Relaxed point defects in Ho3Rh2Si3 (Cmcm)

Each is one defect in a periodic cell, named by the atoms that it adds and removes. Nearby atoms may have rearranged, and its site needn't be the most stable one. Unless it was free, the lattice is the bulk crystal's, which may come from another functional.

One Ho vacancy (Ho29Rh20Si30), relaxed in r2SCAN:
79
Lattice="0 -10.5669 0 -10.3952 5.2835 0 0 0 -13.6429" pbc="T T T"
Si -6.224 -4.129 -13.109
Si -2.067 -4.124 -13.112
Si -8.328 1.159 -13.112
Si -4.172 1.155 -13.109
Si 0 -9.292 -12.945
Rh -2.123 -8.279 -12.606
Rh -8.273 -2.996 -12.606
Rh 0 -3.042 -12.566
Rh -4.14 -3.033 -12.544
Rh -6.255 2.25 -12.544
Ho -4.16 -6.152 -12.084
Ho 0 -6.235 -12.053
Ho -6.236 -0.869 -12.084
Ho -8.374 -6.082 -12.039
Ho -2.021 -0.799 -12.039
Si -2.068 -7.164 -10.232
Si -6.274 -6.993 -10.232
Ho -6.166 -3.766 -10.232
Ho -2.123 -3.802 -10.232
Si -8.327 -1.881 -10.232
Si 0 -1.898 -10.232
Si -4.122 -1.71 -10.232
Ho -8.273 1.482 -10.232
Ho -4.23 1.518 -10.232
Ho -4.16 -6.152 -8.381
Ho 0 -6.235 -8.412
Ho -8.374 -6.082 -8.425
Ho -6.236 -0.869 -8.381
Ho -2.021 -0.799 -8.425
Rh -2.123 -8.279 -7.858
Rh -8.273 -2.996 -7.858
Rh -4.14 -3.033 -7.92
Rh 0 -3.042 -7.898
Rh -6.255 2.25 -7.92
Si 0 -9.292 -7.52
Si -6.224 -4.129 -7.355
Si -2.067 -4.124 -7.352
Si -8.328 1.159 -7.352
Si -4.172 1.155 -7.355
Si -6.25 -6.451 -6.304
Si -2.081 -6.441 -6.274
Si -8.314 -1.157 -6.274
Si -4.145 -1.168 -6.304
Si 0 -1.176 -6.298
Rh 0 -7.55 -5.749
Rh -4.172 -7.54 -5.724
Rh -6.224 -2.256 -5.724
Rh -2.076 -2.254 -5.748
Rh -8.319 3.029 -5.748
Ho -8.338 -4.44 -5.282
Ho -4.153 -4.441 -5.268
Ho 0 -4.442 -5.257
Ho -6.242 0.843 -5.268
Ho -2.058 0.844 -5.282
Si 0 -8.842 -3.411
Ho -6.231 -6.795 -3.411
Ho -2.086 -6.814 -3.411
Si -6.239 -3.567 -3.411
Si -2.076 -3.532 -3.411
Ho -8.309 -1.531 -3.411
Ho -4.165 -1.512 -3.411
Ho 0 -1.492 -3.411
Si -4.157 1.717 -3.411
Si -8.319 1.752 -3.411
Ho -4.153 -4.441 -1.553
Ho 0 -4.442 -1.565
Ho -6.242 0.843 -1.553
Ho -8.338 -4.44 -1.539
Ho -2.058 0.844 -1.539
Rh 0 -7.55 -1.072
Rh -4.172 -7.54 -1.097
Rh -6.224 -2.256 -1.097
Rh -2.076 -2.254 -1.073
Rh -8.319 3.029 -1.073
Si -6.25 -6.451 -0.518
Si -2.081 -6.441 -0.547
Si -8.314 -1.157 -0.547
Si -4.145 -1.168 -0.518
Si 0 -1.176 -0.524

One Rh vacancy (Ho30Rh19Si30), relaxed in r2SCAN:
79
Lattice="0 -10.5669 0 -10.3952 5.2835 0 0 0 -13.6429" pbc="T T T"
Si 0 -9.398 -13.087
Si -6.234 -4.112 -13.101
Si -2.079 -4.115 -13.097
Si -8.317 1.169 -13.097
Si -4.161 1.172 -13.101
Rh -2.083 -8.302 -12.551
Rh -8.313 -3.018 -12.551
Rh -4.156 -3.02 -12.552
Rh 0 -3.025 -12.55
Rh -6.239 2.264 -12.552
Ho -8.321 -6.127 -12.089
Ho -4.159 -6.124 -12.09
Ho 0 -6.13 -12.077
Ho -6.236 -0.84 -12.09
Ho -2.074 -0.844 -12.089
Ho 0 -9.044 -10.224
Si -6.241 -7.011 -10.242
Si -2.087 -7.007 -10.234
Ho -6.228 -3.756 -10.236
Ho -2.068 -3.765 -10.219
Si -8.308 -1.724 -10.234
Si -4.155 -1.727 -10.242
Si 0 -1.737 -10.236
Ho -8.327 1.519 -10.219
Ho -4.167 1.527 -10.236
Ho -8.324 -6.119 -8.383
Ho -4.155 -6.138 -8.357
Ho -6.241 -0.855 -8.357
Ho -2.071 -0.836 -8.383
Ho 0 -6.226 -8.294
Rh -2.111 -8.316 -7.958
Rh -8.285 -3.032 -7.958
Rh 0 -3.053 -7.919
Rh -4.149 -3.024 -7.93
Rh -6.246 2.259 -7.93
Si 0 -9.411 -7.406
Si -6.228 -4.11 -7.358
Si -4.167 1.173 -7.358
Si -2.073 -4.129 -7.345
Si -8.322 1.154 -7.345
Si -6.245 -6.455 -6.285
Si -2.069 -6.431 -6.279
Si -4.15 -1.172 -6.285
Si -8.326 -1.147 -6.279
Si 0 -1.129 -6.314
Rh -4.137 -7.549 -5.703
Rh -6.258 -2.266 -5.703
Rh -2.063 -2.248 -5.727
Rh -8.332 3.036 -5.727
Ho 0 -4.467 -5.261
Ho -8.375 -4.376 -5.285
Ho -4.16 -4.427 -5.281
Ho -6.236 0.856 -5.281
Ho -2.02 0.907 -5.285
Ho -6.229 -6.803 -3.417
Ho -2.121 -6.812 -3.378
Si -6.238 -3.578 -3.415
Si -2.073 -3.548 -3.405
Ho -8.274 -1.528 -3.378
Ho -4.166 -1.52 -3.417
Ho 0 -1.508 -3.432
Si -8.322 1.736 -3.405
Si -4.157 1.706 -3.415
Si 0 -8.871 -3.288
Ho -4.157 -4.435 -1.55
Ho 0 -4.445 -1.557
Ho -6.238 0.849 -1.55
Ho -8.302 -4.453 -1.535
Ho -2.093 0.831 -1.535
Rh -4.155 -7.535 -1.095
Rh 0 -7.533 -1.061
Rh -6.24 -2.251 -1.095
Rh -2.08 -2.259 -1.089
Rh -8.315 3.024 -1.089
Si -6.235 -6.452 -0.541
Si -2.078 -6.442 -0.524
Si -8.317 -1.159 -0.524
Si -4.16 -1.168 -0.541
Si 0 -1.18 -0.543

One Si vacancy (Ho30Rh20Si29), relaxed in r2SCAN:
79
Lattice="0 -10.5669 0 -10.3952 5.2835 0 0 0 -13.6429" pbc="T T T"
Si -6.238 -4.132 -13.116
Si -2.076 -4.132 -13.111
Si -8.319 1.151 -13.111
Si -4.158 1.151 -13.116
Rh -4.153 -3.048 -12.544
Rh 0 -3.022 -12.541
Rh -6.242 2.235 -12.544
Rh -2.189 -8.312 -12.37
Rh -8.206 -3.029 -12.37
Ho -8.287 -6.16 -12.098
Ho -4.134 -6.154 -12.086
Ho 0 -6.138 -12.117
Ho -6.261 -0.87 -12.086
Ho -2.109 -0.876 -12.098
Ho 0 -9.058 -10.449
Si -6.229 -7.024 -10.22
Si -2.056 -6.995 -10.172
Ho -6.26 -3.758 -10.226
Ho -2.092 -3.767 -10.23
Si -8.34 -1.712 -10.172
Si -4.166 -1.741 -10.22
Si 0 -1.748 -10.243
Ho -8.303 1.516 -10.23
Ho -4.135 1.526 -10.226
Ho -8.321 -6.117 -8.399
Ho -4.166 -6.12 -8.365
Ho 0 -6.12 -8.359
Ho -6.229 -0.837 -8.365
Ho -2.074 -0.833 -8.399
Rh -2.088 -8.289 -7.901
Rh -8.307 -3.005 -7.901
Rh -4.154 -3.02 -7.905
Rh 0 -3.009 -7.908
Rh -6.242 2.264 -7.905
Si 0 -9.367 -7.459
Si -6.235 -4.113 -7.361
Si -2.077 -4.111 -7.361
Si -8.318 1.172 -7.361
Si -4.161 1.171 -7.361
Si -6.24 -6.448 -6.283
Si -2.079 -6.449 -6.281
Si -8.316 -1.165 -6.281
Si -4.155 -1.164 -6.283
Si 0 -1.16 -6.294
Rh 0 -7.556 -5.758
Rh -4.161 -7.543 -5.727
Rh -6.235 -2.26 -5.727
Rh -2.075 -2.256 -5.742
Rh -8.32 3.027 -5.742
Ho -8.323 -4.44 -5.287
Ho -4.169 -4.432 -5.262
Ho 0 -4.436 -5.262
Ho -2.072 0.843 -5.287
Ho -6.227 0.851 -5.262
Si 0 -8.82 -3.464
Ho -6.242 -6.795 -3.403
Ho -2.096 -6.803 -3.418
Si -6.255 -3.577 -3.391
Si -2.079 -3.538 -3.423
Ho -8.299 -1.52 -3.418
Ho -4.154 -1.511 -3.403
Ho 0 -1.492 -3.415
Si -8.316 1.746 -3.423
Si -4.14 1.706 -3.391
Ho 0 -4.456 -1.573
Ho -4.157 -4.456 -1.55
Ho -6.238 0.827 -1.55
Rh 0 -7.34 -1.38
Ho -8.449 -4.344 -1.423
Ho -1.946 0.939 -1.423
Rh -4.186 -7.545 -1.124
Rh -6.209 -2.262 -1.124
Rh -2.091 -2.286 -1.105
Rh -8.304 2.997 -1.105
Si 0 -1.247 -0.568
Si -6.252 -6.456 -0.528
Si -2.077 -6.53 -0.499
Si -8.319 -1.247 -0.499
Si -4.143 -1.173 -0.528
